Relaxed structures from a DFT study of interstitial H near the interface of amorphous HfO2 on amorphous In2O3

They can include metastable forms and reference structures, such as a clean host or a free molecule. Learned potentials proposed many of the starting structures, and made any amorphous part.

A periodic cell (HHf40In52O158, charge -1), relaxed in r2SCAN:
251
Lattice="11 0 0 0 11 0 0 0 26.2338" pbc="T T T"
O 10.911 9.502 0.004
O 9.591 7.122 0.176
Hf 7.717 8.166 0.156
O 0.223 4.594 0.328
O 5.903 9.416 0.292
Hf 5.889 5.286 0.377
In 2.021 5.706 0.44
O 4.138 6.311 0.491
In 9.901 0.282 0.622
O 1.095 0.794 0.639
O 7.801 0.805 0.835
H 6.432 2.72 0.804
O 2.817 3.637 1.027
O 2.882 9.592 1.153
In 5.776 0.291 1.416
In 4.419 8.172 1.38
In 0.819 2.942 1.451
O 3.84 1.214 1.589
O 6.676 7.062 1.645
O 8.718 9.24 1.661
O 9.922 2.063 1.931
In 10.764 8.243 1.862
O 1.583 7.156 2.015
In 7.847 2.774 2.194
O 5.625 4.519 2.215
In 2.169 0.101 2.466
In 4.22 2.984 2.75
O 6.079 1.817 2.887
O 0.987 4.676 2.95
O 0.26 10.09 3.039
O 8.216 4.597 3.231
O 5.619 9.995 3.22
O 1.413 1.909 3.317
In 7.522 9.078 3.303
O 4.343 7.351 3.379
In 6.408 5.924 3.527
In 10.147 5.278 3.684
In 2.38 6.345 3.746
O 10.068 7.401 3.744
In 10.338 1.427 3.934
O 8.299 1.869 4.19
O 3.508 4.472 4.194
O 7.178 7.524 4.538
O 2.705 10.487 4.516
In 6.342 0.802 4.691
O 4.252 1.966 4.725
In 1.604 3.553 4.706
In 4.264 8.96 4.803
O 10.455 3.382 4.864
In 0.805 9.499 5.001
O 7.891 10.286 4.969
O 2.271 7.963 5.215
In 8.262 3.556 5.489
O 6.383 4.971 5.482
O 1.269 5.546 5.58
O 10.754 0.405 5.686
O 9.214 5.459 5.719
In 8.962 7.487 5.676
In 4.782 3.654 5.862
In 3.182 0.802 6.166
O 6.667 2.343 6.244
O 5.107 10.636 6.179
O 1.832 2.519 6.497
O 10.393 8.843 6.472
O 4.621 7.868 6.624
In 9.02 10.515 6.653
In 10.752 4.872 7.022
In 2.61 6.676 6.968
In 6.003 6.294 7.183
O 7.58 7.856 7.216
O 4.155 5.147 7.268
In 0.313 1.554 7.545
O 4.198 2.271 7.526
O 9.617 3.048 7.458
O 1.882 10.846 7.633
In 6.001 1.328 7.92
In 5.741 9.281 7.869
O 1.551 4.974 8.148
O 7.415 10.734 8.071
O 10.082 6.426 8.299
O 10.125 0.061 8.397
In 2.95 3.568 8.563
O 7.271 5.108 8.615
O 1.704 7.658 8.556
In 0.388 9.239 8.575
O 4.708 10.888 9.031
In 8.277 7.123 9.096
O 5.915 7.599 9.117
In 8.687 3.467 9.345
O 1.489 2.122 9.384
In 2.663 0.31 9.613
O 6.615 2.342 9.644
In 0.698 6.044 9.707
O 9.57 8.826 9.69
O 10.432 4.349 9.996
In 8.623 10.772 9.988
O 4.028 4.16 10.202
In 6.019 4.446 10.195
O 1.345 9.947 10.44
O 9.321 1.778 10.629
O 6.686 9.97 10.846
In 5.571 0.764 10.887
In 0.34 2.862 11.089
O 7.915 7.278 11.184
In 5.676 7.978 11.169
O 3.595 1.102 11.349
O 7.824 4.242 11.299
O 3.561 7.421 11.264
O 0.458 7.134 11.443
O 1.662 4.713 11.531
O 5.727 5.875 11.741
In 9.684 8.254 11.806
In 1.985 8.588 11.88
In 3.642 5.411 11.961
O 9.036 10.277 12.052
In 8.268 2.565 12.418
O 6.718 1.169 12.519
O 0.957 1.588 12.743
In 7.667 5.834 12.75
O 10.216 3.673 12.863
In 0.215 5.5 12.942
In 3.03 2.244 13.025
O 4.441 3.705 13.117
O 5.824 8.667 13.186
In 7.199 10.238 13.228
O 0.198 9.039 13.277
In 10.474 10.983 13.344
O 9.491 6.784 13.401
O 3.12 9.107 13.548
O 9.259 1.572 14.008
O 7.198 3.523 14.146
O 1.58 3.956 14.22
O 3.973 6.103 14.155
O 3.649 1.044 14.6
Hf 0.113 2.667 14.599
O 6.707 6.049 14.58
O 0.777 6.462 14.724
Hf 4.514 8.117 14.716
O 8.747 9.329 14.659
Hf 5.384 4.35 14.801
In 2.244 10.469 14.824
O 6.893 0.379 15.144
O 0.495 0.57 15.133
Hf 10.437 8.046 15.123
Hf 2.42 5.533 15.513
Hf 7.926 2.242 15.596
O 9.673 3.669 15.627
O 1.196 8.861 15.69
O 6.162 8.458 15.839
O 3.582 3.888 15.918
O 3.859 9.786 16.075
Hf 4.923 0.653 16.194
O 5.89 2.638 16.235
O 9.222 6.563 16.248
O 3.329 7.214 16.321
Hf 7.139 6.869 16.444
Hf 8.091 10.119 16.479
O 9.139 0.88 16.576
O 0.878 2.481 16.593
O 5.688 5.391 16.703
O 10.05 9.4 16.871
Hf 9.391 4.771 17.27
O 1.715 5.087 17.349
Hf 0.075 0.811 17.414
O 8.032 3.263 17.449
Hf 2.251 8.557 17.365
O 6.252 10.768 17.479
O 3.66 1.202 17.626
Hf 2.553 3.159 17.646
O 7.852 8.406 17.733
O 1.506 10.459 17.846
Hf 6.237 4.018 17.993
O 0.641 7.513 18.086
O 7.654 5.641 18.226
O 4.387 3.495 18.526
O 10.591 4.489 18.779
Hf 9.916 8.658 18.792
O 8.502 10.422 18.77
O 1.476 1.713 18.94
O 10.062 1.606 19.054
Hf 6.587 9.679 19.094
O 3.12 9.082 19.172
Hf 1.198 5.864 19.346
O 5.839 7.835 19.278
Hf 2.916 0.188 19.369
O 3.132 6.325 19.525
O 2.114 3.932 19.616
O 9.049 7.228 19.877
O 4.948 10.634 19.943
Hf 0.22 2.97 20.145
O 6.138 4.478 20.063
Hf 7.15 6.412 20.197
O 10.495 9.944 20.225
Hf 8.93 0.618 20.434
Hf 4.045 7.722 20.439
Hf 4.092 3.67 20.506
O 7.178 1.795 20.574
O 0.502 7.46 20.599
O 3.686 1.714 20.698
O 7.252 10.214 20.979
O 0.282 4.959 21.166
O 1.887 10.826 21.194
O 8.421 5.159 21.295
O 9.535 2.539 21.363
O 5.495 6.704 21.444
Hf 5.615 0.764 21.538
Hf 0.86 9.138 21.682
Hf 7.437 3.483 21.833
Hf 9.898 6.576 21.816
O 1.101 2.537 21.973
O 3.186 4.727 21.953
O 7.801 7.622 21.97
O 2.805 8.126 21.971
O 5.343 2.872 22.119
O 9.287 0.174 22.407
O 10.042 8.584 22.59
O 4.163 10.966 22.721
Hf 2.38 1.091 22.868
Hf 8.013 9.585 22.861
Hf 1.312 4.48 22.994
O 6.449 4.802 23.163
O 0.702 6.526 23.172
O 6.662 0.221 23.296
Hf 6.483 6.811 23.344
Hf 10.108 1.86 23.36
O 8.028 2.69 23.539
Hf 4.441 4.416 23.585
O 6.199 8.807 23.697
O 2.995 2.832 23.832
O 9.264 6.397 23.84
O 4.542 6.469 23.822
O 1.208 9.138 23.768
O 0.716 0.717 23.856
O 10.68 3.776 23.92
Hf 2.665 7.359 23.915
O 2.524 5.262 24.488
Hf 5.054 10.343 24.451
Hf 10.524 7.978 24.621
O 8.648 9.087 24.787
O 3.112 0.42 24.904
O 3.59 8.904 24.884
O 9.344 1.434 25.195
Hf 7.395 2.124 25.431
O 5.081 3.845 25.43
In 9.585 5 25.387
O 6.893 6.595 25.374
O 5.558 1.064 25.538
O 1.381 7.484 25.569
Hf 1.867 9.997 25.633
In 3.625 2.222 25.88
O 7.935 4.035 26.172

A periodic cell (HHf40In52O158, charge -1), relaxed in r2SCAN:
251
Lattice="11 0 0 0 11 0 0 0 26.2338" pbc="T T T"
Hf 7.7 8.102 0.176
O 5.9 9.487 0.157
O 0.001 4.646 0.345
Hf 5.48 5.552 0.295
O 9.562 7.211 0.258
O 1.203 0.986 0.512
In 10.146 0.418 0.575
In 1.788 5.798 0.64
O 3.839 6.562 0.56
O 7.81 0.585 0.703
O 2.724 3.769 0.994
H 7.978 10.64 0.973
O 2.869 9.739 1.087
In 5.608 0.337 1.354
In 0.762 3.06 1.473
O 3.759 1.353 1.586
O 6.397 7.216 1.581
In 4.39 8.358 1.562
O 8.549 9.315 1.646
O 9.857 2.094 1.857
In 10.688 8.394 1.889
O 5.631 4.597 2.046
In 7.885 3.09 2.087
O 1.505 7.357 2.109
In 2.125 0.208 2.442
O 6.159 1.966 2.537
In 4.21 3.125 2.681
O 8.252 4.996 2.846
O 0.98 4.844 2.873
O 0.154 10.295 2.946
O 5.435 9.963 3.004
O 1.327 2.013 3.273
In 7.4 9.245 3.349
In 6.391 6.021 3.456
O 4.294 7.395 3.488
In 10.115 5.44 3.632
In 2.335 6.488 3.813
O 10.088 7.584 3.787
In 10.216 1.544 3.911
O 8.199 2.252 4.096
O 3.486 4.53 4.155
O 7.158 7.627 4.496
O 2.629 10.601 4.463
In 6.356 1.098 4.589
O 4.388 2.038 4.607
In 1.563 3.653 4.657
O 10.424 3.52 4.762
O 7.871 10.607 4.832
In 4.179 9.057 4.87
In 0.714 9.622 4.958
O 2.199 8.11 5.275
O 6.398 5.043 5.4
O 10.658 0.529 5.649
O 1.284 5.634 5.564
In 8.274 3.672 5.663
O 9.212 5.57 5.662
In 8.937 7.595 5.668
In 4.766 3.757 5.826
In 3.19 0.883 6.12
O 5.074 10.692 6.105
O 6.678 2.437 6.287
O 1.829 2.573 6.409
O 10.334 8.976 6.471
In 8.943 10.62 6.643
O 4.572 7.931 6.667
In 10.766 5.002 6.99
In 2.616 6.788 7.008
In 5.995 6.365 7.164
O 7.538 7.946 7.183
O 4.157 5.219 7.253
O 9.634 3.179 7.442
In 0.32 1.626 7.517
O 4.187 2.353 7.456
O 1.858 10.935 7.618
In 5.981 1.409 7.936
In 5.691 9.36 7.879
O 1.553 5.06 8.143
O 7.375 10.793 8.083
O 10.053 6.502 8.281
O 10.09 0.168 8.385
In 2.961 3.647 8.547
O 7.285 5.169 8.594
O 1.672 7.752 8.585
In 0.366 9.35 8.55
O 4.685 10.975 9.034
In 8.248 7.22 9.078
O 5.936 7.665 9.122
O 1.49 2.21 9.362
In 8.713 3.548 9.367
In 2.642 0.386 9.615
O 6.613 2.403 9.665
In 0.667 6.135 9.685
O 9.562 8.897 9.686
In 8.61 10.843 9.988
O 10.434 4.448 10.063
O 4.041 4.21 10.193
In 6.035 4.505 10.179
O 1.314 10.031 10.464
O 9.342 1.845 10.65
In 5.559 0.843 10.908
O 6.656 10.025 10.891
In 0.363 2.916 11.09
O 7.92 7.344 11.187
In 5.667 8.029 11.171
O 7.828 4.291 11.327
O 3.569 7.448 11.251
O 3.576 1.148 11.376
O 0.475 7.173 11.456
O 1.687 4.718 11.584
O 5.733 5.922 11.739
In 9.701 8.297 11.791
In 2.005 8.633 11.839
In 3.658 5.434 11.957
O 9.037 10.31 12.059
In 8.283 2.605 12.438
O 6.729 1.214 12.54
O 0.956 1.611 12.746
In 7.672 5.903 12.731
O 10.236 3.694 12.907
In 0.218 5.527 12.923
In 3.032 2.279 13.06
O 4.479 3.714 13.125
O 5.836 8.667 13.219
In 7.196 10.261 13.202
In 10.528 0.036 13.266
O 0.204 9.072 13.3
O 9.511 6.817 13.401
O 3.121 9.075 13.554
O 9.274 1.571 14.022
O 7.219 3.506 14.195
O 1.633 3.909 14.249
O 3.983 6.093 14.168
O 3.652 1.026 14.612
Hf 0.128 2.666 14.607
O 6.726 6.04 14.577
O 0.785 6.428 14.739
Hf 4.527 8.097 14.716
O 8.712 9.259 14.687
Hf 5.414 4.335 14.799
In 2.244 10.437 14.816
O 0.503 0.55 15.136
Hf 10.446 8.038 15.1
O 6.9 0.357 15.151
Hf 2.436 5.508 15.516
Hf 7.947 2.211 15.612
O 9.697 3.647 15.665
O 1.21 8.825 15.718
O 3.614 3.866 15.942
O 6.154 8.42 15.883
O 3.858 9.76 16.085
Hf 4.935 0.626 16.181
O 5.91 2.605 16.268
O 9.251 6.543 16.273
O 3.351 7.177 16.345
Hf 7.161 6.841 16.436
Hf 8.089 10.077 16.466
O 9.143 0.833 16.59
O 0.902 2.448 16.615
O 5.715 5.366 16.709
O 10.068 9.397 16.887
Hf 9.412 4.751 17.29
Hf 0.098 0.75 17.376
O 1.748 5.06 17.371
Hf 2.286 8.524 17.374
O 8.055 3.237 17.477
O 6.257 10.714 17.472
O 3.677 1.175 17.625
Hf 2.587 3.123 17.635
O 7.862 8.37 17.759
O 1.542 10.416 17.866
Hf 6.253 3.985 17.99
O 0.676 7.489 18.143
O 7.662 5.618 18.243
O 4.415 3.442 18.556
O 10.623 4.451 18.795
Hf 9.921 8.609 18.775
O 8.492 10.376 18.808
O 10.098 1.543 19.026
O 1.513 1.662 18.955
Hf 6.588 9.659 19.101
O 3.179 9.021 19.208
Hf 2.936 0.144 19.351
Hf 1.232 5.818 19.364
O 5.862 7.818 19.374
O 2.144 3.881 19.632
O 3.182 6.236 19.581
O 9.105 7.156 19.884
O 4.977 10.71 19.881
Hf 0.259 2.914 20.114
O 6.162 4.447 20.084
Hf 7.177 6.383 20.201
O 10.522 9.864 20.224
Hf 8.96 0.579 20.406
Hf 4.106 3.66 20.519
Hf 4.057 7.646 20.507
O 7.224 1.772 20.563
O 0.559 7.378 20.673
O 3.681 1.689 20.772
O 7.197 10.216 21.041
O 0.314 4.889 21.191
O 1.954 10.73 21.199
O 9.599 2.47 21.32
O 8.454 5.108 21.287
Hf 5.635 0.751 21.498
O 5.512 6.622 21.523
Hf 0.878 9.075 21.708
Hf 7.462 3.46 21.796
Hf 9.932 6.503 21.827
O 1.104 2.438 21.981
O 3.217 4.706 21.982
O 7.837 7.567 21.962
O 2.823 8.022 22.047
O 5.388 2.821 22.132
O 9.357 0.091 22.35
O 10.041 8.499 22.621
O 4.295 10.899 22.7
Hf 2.514 1.037 22.8
Hf 8.075 9.517 22.852
Hf 1.34 4.423 23.024
Hf 10.28 1.755 23.236
O 6.493 4.732 23.189
O 0.64 6.424 23.245
Hf 6.561 6.749 23.374
O 6.824 0.267 23.505
O 8.203 2.689 23.469
Hf 4.469 4.371 23.617
O 6.197 8.777 23.611
O 0.858 0.571 23.804
O 2.988 2.81 23.804
O 1.189 9.012 23.785
O 9.187 6.264 23.881
O 10.748 3.625 23.974
O 4.636 6.395 24.037
Hf 2.666 7.281 24.002
O 2.531 5.223 24.484
Hf 5.091 10.277 24.521
Hf 10.497 7.866 24.672
O 3.204 0.416 24.844
O 8.602 8.98 24.768
O 3.568 8.903 24.853
O 9.431 1.1 24.992
Hf 7.495 1.686 25.053
In 9.395 4.707 25.293
O 6.948 6.455 25.425
O 4.956 3.885 25.516
Hf 1.877 10.037 25.523
O 5.543 1.133 25.58
O 1.325 7.427 25.599
In 3.467 2.263 25.877
O 7.908 3.431 26.154
O 10.939 9.558 26.225

A periodic cell (HHf40In52O158, charge +1), relaxed in HSE06:
251
Lattice="11 0 0 0 11 0 0 0 26.2338" pbc="T T T"
O 10.938 9.551 0.052
Hf 7.712 8.075 0.213
Hf 5.476 5.528 0.316
O 9.546 7.227 0.331
O 5.799 9.478 0.279
O 10.988 4.581 0.375
In 10.142 0.412 0.536
O 1.187 0.977 0.55
In 1.76 5.743 0.617
O 3.811 6.502 0.564
O 7.811 0.572 0.725
O 2.722 3.734 1.012
H 7.984 10.643 1.041
O 2.819 9.736 1.118
In 5.603 0.345 1.394
In 0.776 3.016 1.496
In 4.299 8.316 1.454
O 3.754 1.344 1.622
O 6.403 7.178 1.615
O 8.512 9.323 1.698
O 9.888 2.017 1.889
In 10.689 8.377 1.919
In 7.937 2.984 2.079
O 5.603 4.619 2.091
O 1.46 7.276 2.109
In 2.114 0.193 2.463
O 6.158 2.004 2.537
In 4.214 3.127 2.688
O 0.979 4.787 2.898
O 8.304 4.868 2.883
O 0.197 10.22 3.038
O 5.581 10.229 3.24
O 1.332 1.985 3.308
In 6.542 5.95 3.429
O 4.194 7.589 3.427
In 7.404 9.226 3.398
In 10.147 5.393 3.647
In 2.337 6.502 3.81
O 10.04 7.505 3.772
In 10.252 1.509 3.937
O 8.226 2.148 4.098
O 3.477 4.545 4.16
O 7.173 7.58 4.491
O 2.635 10.617 4.512
In 6.337 1.026 4.553
O 4.392 2.061 4.617
In 1.567 3.65 4.668
O 10.427 3.476 4.777
In 4.167 9.102 4.892
O 7.883 10.539 4.914
In 0.749 9.635 5.026
O 2.195 8.099 5.305
O 6.421 5.025 5.395
In 8.299 3.607 5.628
O 1.269 5.626 5.561
O 10.664 0.506 5.679
O 9.222 5.515 5.672
In 8.955 7.539 5.662
In 4.788 3.77 5.806
In 3.197 0.917 6.131
O 6.688 2.398 6.243
O 5.049 10.722 6.158
O 1.81 2.56 6.412
O 10.327 8.943 6.453
O 4.598 7.963 6.654
In 8.96 10.581 6.665
In 10.761 4.974 7.016
In 2.609 6.773 7
O 4.168 5.254 7.201
In 6.001 6.378 7.152
O 7.574 7.884 7.176
O 4.2 2.398 7.437
O 9.63 3.147 7.438
In 0.327 1.595 7.532
O 1.871 10.939 7.612
In 5.976 1.4 7.891
In 5.686 9.372 7.9
O 1.564 5.043 8.127
O 7.374 10.783 8.057
O 10.062 6.463 8.302
O 10.102 0.13 8.384
In 2.957 3.637 8.549
O 7.268 5.159 8.593
O 1.648 7.716 8.555
In 0.367 9.317 8.588
O 4.685 10.994 9.002
In 8.261 7.189 9.073
O 5.937 7.679 9.099
O 1.503 2.189 9.355
In 8.7 3.513 9.364
In 2.652 0.374 9.611
O 6.604 2.389 9.614
In 0.681 6.083 9.7
O 9.56 8.882 9.678
O 10.452 4.372 9.985
In 8.603 10.811 9.996
O 4.047 4.231 10.154
In 6.036 4.486 10.173
O 1.372 9.985 10.428
O 9.311 1.814 10.621
O 6.666 10.014 10.802
In 5.579 0.815 10.877
In 0.359 2.905 11.092
O 7.928 7.315 11.159
In 5.671 8.006 11.155
O 3.609 1.147 11.333
O 7.824 4.258 11.307
O 3.571 7.434 11.253
O 0.459 7.168 11.429
O 1.667 4.752 11.529
O 5.737 5.905 11.709
In 9.691 8.276 11.795
In 1.997 8.601 11.848
In 3.656 5.421 11.947
O 9.033 10.282 12.054
In 8.279 2.583 12.431
O 6.753 1.167 12.492
O 0.967 1.602 12.718
In 7.669 5.882 12.71
O 10.238 3.684 12.866
In 0.224 5.514 12.931
In 3.05 2.224 13.046
O 4.438 3.704 13.098
O 5.822 8.689 13.167
In 7.201 10.245 13.219
In 10.503 0.004 13.3
O 0.197 9.058 13.275
O 9.504 6.79 13.372
O 3.105 9.083 13.535
O 9.283 1.564 14.002
O 3.978 6.085 14.149
O 7.193 3.448 14.166
O 1.605 3.929 14.223
O 6.737 5.988 14.549
O 3.653 1.004 14.6
Hf 0.128 2.659 14.591
O 0.781 6.432 14.722
Hf 4.508 8.096 14.697
O 8.727 9.268 14.668
Hf 5.407 4.312 14.782
In 2.247 10.425 14.825
O 6.903 0.341 15.142
O 0.517 0.549 15.111
Hf 10.439 8.024 15.1
Hf 2.433 5.501 15.505
Hf 7.946 2.195 15.607
O 9.685 3.624 15.65
O 1.192 8.83 15.711
O 6.16 8.389 15.82
O 3.605 3.859 15.922
O 3.86 9.749 16.066
Hf 4.935 0.611 16.186
O 5.909 2.588 16.261
O 9.233 6.516 16.258
O 3.331 7.187 16.309
Hf 7.153 6.817 16.417
Hf 8.088 10.056 16.467
O 9.149 0.81 16.579
O 0.9 2.443 16.595
O 5.719 5.339 16.678
O 10.038 9.336 16.886
Hf 9.399 4.728 17.282
Hf 0.099 0.76 17.377
O 1.756 5.052 17.364
Hf 2.264 8.516 17.37
O 8.044 3.224 17.463
O 6.256 10.689 17.462
O 3.67 1.157 17.62
Hf 2.584 3.118 17.627
O 7.822 8.351 17.749
O 1.525 10.407 17.864
Hf 6.244 3.972 17.98
O 0.666 7.475 18.144
O 7.646 5.6 18.238
O 4.407 3.431 18.554
O 10.619 4.434 18.783
Hf 9.904 8.587 18.791
O 8.485 10.345 18.815
O 1.509 1.659 18.937
O 10.098 1.515 19.033
Hf 6.578 9.641 19.101
O 3.171 9.016 19.192
Hf 2.924 0.133 19.35
Hf 1.219 5.803 19.358
O 5.847 7.809 19.398
O 2.137 3.87 19.629
O 3.157 6.24 19.588
O 9.06 7.157 19.908
O 4.971 10.695 19.886
Hf 0.251 2.9 20.11
O 6.151 4.429 20.083
Hf 7.155 6.365 20.214
O 10.505 9.845 20.24
Hf 8.959 0.547 20.417
Hf 4.096 3.641 20.517
Hf 4.033 7.648 20.508
O 7.222 1.749 20.601
O 0.514 7.366 20.667
O 3.676 1.667 20.779
O 7.187 10.192 21.056
O 0.296 4.865 21.187
O 1.945 10.708 21.209
O 9.608 2.426 21.326
O 8.433 5.094 21.305
Hf 5.628 0.733 21.496
O 5.484 6.619 21.529
Hf 0.855 9.054 21.72
Hf 7.434 3.451 21.816
Hf 9.917 6.485 21.839
O 1.104 2.416 21.984
O 3.209 4.674 21.99
O 7.816 7.534 22.018
O 5.376 2.809 22.135
O 2.794 8.021 22.051
O 9.346 0.059 22.365
O 10.023 8.466 22.648
O 4.296 10.898 22.733
Hf 2.511 1.026 22.798
Hf 8.061 9.492 22.877
Hf 1.335 4.404 23.008
Hf 10.281 1.724 23.226
O 6.464 4.727 23.207
O 0.663 6.413 23.215
Hf 6.486 6.748 23.384
O 6.816 0.246 23.541
O 8.201 2.686 23.486
Hf 4.443 4.348 23.629
O 6.184 8.775 23.672
O 0.866 0.547 23.819
O 2.995 2.783 23.824
O 1.156 8.986 23.817
O 9.253 6.216 23.949
O 10.766 3.58 23.979
O 4.583 6.381 24.037
Hf 2.623 7.26 24.002
O 2.505 5.194 24.488
Hf 5.065 10.275 24.544
Hf 10.476 7.83 24.693
O 8.594 8.954 24.803
O 3.199 0.41 24.878
O 3.53 8.89 24.89
O 9.419 1.077 24.985
Hf 7.488 1.655 25.049
In 9.421 4.609 25.276
O 6.905 6.472 25.438
O 4.954 3.869 25.537
Hf 1.851 10.044 25.516
O 5.543 1.108 25.616
O 1.286 7.369 25.609
In 3.484 2.249 25.892
O 7.938 3.39 26.182

A periodic cell (HHf40In52O158, net moment 1 μB), relaxed in HSE06:
251
Lattice="11 0 0 0 11 0 0 0 26.2338" pbc="T T T"
O 10.878 9.489 0.015
Hf 7.742 8.092 0.245
O 9.54 7.16 0.307
O 10.991 4.531 0.39
Hf 5.59 5.502 0.363
O 5.705 9.428 0.361
O 3.881 6.429 0.522
O 1.03 0.869 0.573
In 1.797 5.655 0.567
In 9.865 0.231 0.664
O 7.739 0.82 0.796
O 2.711 3.665 0.997
O 2.689 9.726 1.091
In 5.685 0.328 1.426
In 0.749 2.904 1.428
In 4.125 8.293 1.363
O 3.768 1.289 1.62
O 6.572 7.071 1.614
O 8.646 9.322 1.694
O 9.885 1.966 1.938
In 10.75 8.309 1.893
In 7.929 2.882 2.059
O 5.595 4.598 2.136
O 1.549 7.228 2.05
In 2.087 0.174 2.454
O 6.118 2.009 2.63
In 4.207 3.081 2.706
O 1.005 4.751 2.895
O 8.31 4.741 2.97
O 0.218 10.146 3.056
O 1.338 1.963 3.301
O 5.642 10.239 3.305
In 6.598 5.92 3.439
O 4.203 7.603 3.351
In 7.481 9.248 3.36
In 10.168 5.334 3.627
In 2.365 6.462 3.785
O 10.106 7.439 3.754
In 10.266 1.494 3.968
O 8.237 2.08 4.138
O 3.494 4.532 4.165
O 7.223 7.589 4.451
O 2.662 10.592 4.515
In 6.343 0.995 4.592
O 4.363 2.046 4.66
In 1.591 3.622 4.655
O 10.451 3.454 4.819
In 4.218 9.092 4.841
O 7.911 10.492 4.949
In 0.784 9.593 5.021
O 2.236 8.061 5.277
O 6.424 5.031 5.412
In 8.294 3.602 5.592
O 1.296 5.6 5.562
In 8.982 7.525 5.632
O 10.704 0.476 5.693
O 9.229 5.499 5.667
In 4.797 3.757 5.819
In 3.203 0.9 6.139
O 5.077 10.73 6.184
O 6.679 2.414 6.256
O 1.82 2.549 6.419
O 10.363 8.909 6.454
O 4.636 7.96 6.616
In 8.994 10.55 6.676
In 10.776 4.945 6.987
In 2.62 6.752 6.978
In 6.019 6.375 7.145
O 4.181 5.25 7.212
O 7.604 7.87 7.164
In 0.337 1.59 7.534
O 4.203 2.383 7.466
O 9.642 3.131 7.453
O 1.889 10.927 7.631
In 5.986 1.39 7.897
In 5.706 9.368 7.877
O 1.565 5.022 8.131
O 7.398 10.779 8.07
O 10.072 6.427 8.294
O 10.125 0.115 8.393
O 1.667 7.7 8.54
In 2.965 3.63 8.558
O 7.28 5.155 8.603
In 0.401 9.312 8.585
O 4.704 10.978 9.02
In 8.282 7.18 9.061
O 5.95 7.684 9.088
O 1.509 2.181 9.367
In 8.718 3.518 9.364
In 2.671 0.374 9.619
O 6.612 2.382 9.623
In 0.684 6.077 9.686
O 9.585 8.869 9.673
O 10.454 4.38 10.03
In 8.621 10.804 9.994
O 4.057 4.232 10.161
In 6.046 4.478 10.174
O 1.395 9.976 10.429
O 9.323 1.812 10.624
O 6.684 10.011 10.822
In 5.592 0.812 10.883
In 0.369 2.893 11.101
O 7.943 7.309 11.15
In 5.687 8.008 11.146
O 3.622 1.155 11.342
O 7.831 4.254 11.314
O 3.587 7.436 11.255
O 0.477 7.157 11.423
O 1.687 4.735 11.548
O 5.749 5.908 11.705
In 9.708 8.269 11.787
In 3.67 5.424 11.949
In 2.009 8.595 11.853
O 9.05 10.277 12.05
In 8.291 2.58 12.434
O 6.764 1.165 12.5
O 0.974 1.593 12.726
In 7.676 5.883 12.709
O 10.248 3.679 12.879
In 0.233 5.509 12.925
In 3.053 2.239 13.053
O 4.455 3.707 13.103
O 5.835 8.682 13.166
In 7.214 10.24 13.218
O 0.208 9.049 13.272
In 10.503 10.991 13.318
O 9.514 6.789 13.367
O 3.118 9.092 13.535
O 9.289 1.56 14.007
O 3.987 6.09 14.148
O 7.206 3.449 14.171
O 1.62 3.917 14.229
O 3.66 1.014 14.604
Hf 0.136 2.654 14.598
O 6.747 5.989 14.552
O 0.79 6.429 14.717
Hf 4.518 8.1 14.697
O 8.747 9.281 14.665
Hf 5.419 4.313 14.789
In 2.259 10.433 14.826
O 6.912 0.341 15.145
O 0.524 0.547 15.118
Hf 10.45 8.023 15.105
Hf 2.443 5.501 15.505
Hf 7.953 2.195 15.612
O 9.693 3.62 15.656
O 1.202 8.835 15.705
O 6.17 8.394 15.815
O 3.617 3.865 15.927
O 3.872 9.754 16.062
Hf 4.942 0.616 16.192
O 5.916 2.591 16.26
O 9.239 6.516 16.252
O 3.335 7.193 16.306
Hf 7.161 6.823 16.424
Hf 8.099 10.061 16.474
O 9.16 0.815 16.583
O 0.912 2.443 16.598
O 5.725 5.344 16.682
O 10.047 9.332 16.885
Hf 9.402 4.73 17.284
Hf 0.107 0.769 17.395
O 1.758 5.053 17.358
Hf 2.267 8.521 17.372
O 8.046 3.225 17.466
O 6.264 10.702 17.469
O 3.679 1.157 17.626
Hf 2.59 3.123 17.637
O 7.833 8.359 17.743
O 1.527 10.413 17.868
Hf 6.25 3.979 17.989
O 0.668 7.477 18.123
O 7.654 5.606 18.235
O 4.416 3.428 18.557
O 10.623 4.437 18.777
Hf 9.915 8.596 18.801
O 8.499 10.355 18.81
O 1.518 1.668 18.944
O 10.103 1.53 19.042
Hf 6.585 9.653 19.11
O 3.181 9.04 19.177
Hf 2.939 0.141 19.369
Hf 1.222 5.811 19.353
O 5.85 7.821 19.372
O 2.149 3.884 19.626
O 3.147 6.283 19.56
O 9.047 7.179 19.906
O 4.982 10.683 19.924
Hf 0.258 2.908 20.127
O 6.149 4.441 20.078
Hf 7.149 6.374 20.22
O 10.51 9.865 20.24
Hf 8.967 0.557 20.432
Hf 4.114 3.635 20.526
Hf 4.032 7.674 20.498
O 7.232 1.763 20.616
O 0.503 7.383 20.635
O 3.683 1.671 20.793
O 7.221 10.197 21.046
O 0.3 4.872 21.176
O 1.939 10.722 21.209
O 9.62 2.426 21.349
O 8.441 5.096 21.282
Hf 5.656 0.738 21.548
O 5.48 6.647 21.497
Hf 0.854 9.06 21.72
Hf 7.453 3.462 21.844
Hf 9.919 6.487 21.832
O 1.118 2.433 21.985
O 3.219 4.687 21.973
O 7.805 7.542 22.02
O 2.785 8.054 22.034
O 5.391 2.826 22.143
O 9.351 0.067 22.385
O 10.023 8.464 22.623
O 4.271 10.903 22.748
Hf 2.512 1.047 22.805
Hf 8.065 9.505 22.876
Hf 1.348 4.411 23.001
O 6.461 4.775 23.186
O 0.698 6.429 23.17
Hf 10.262 1.733 23.283
Hf 6.452 6.798 23.381
O 6.771 0.328 23.453
O 8.234 2.738 23.521
Hf 4.445 4.383 23.628
O 6.172 8.835 23.655
O 0.858 0.555 23.827
O 3.02 2.802 23.811
O 1.137 8.994 23.822
O 9.296 6.191 23.917
O 4.542 6.432 23.948
O 10.798 3.591 23.992
Hf 2.608 7.289 24.001
O 2.515 5.197 24.49
Hf 5.035 10.29 24.563
Hf 10.478 7.808 24.685
O 8.601 8.885 24.761
O 3.166 0.446 24.882
O 3.492 8.922 24.914
O 9.403 1.087 25.039
Hf 7.462 1.682 25.086
In 9.424 4.621 25.288
O 6.885 6.542 25.397
O 4.993 3.893 25.524
Hf 1.748 10.135 25.505
O 5.502 1.112 25.613
O 1.268 7.296 25.599
H 7.458 10.635 25.764
In 3.571 2.252 25.886
O 7.882 3.501 26.187
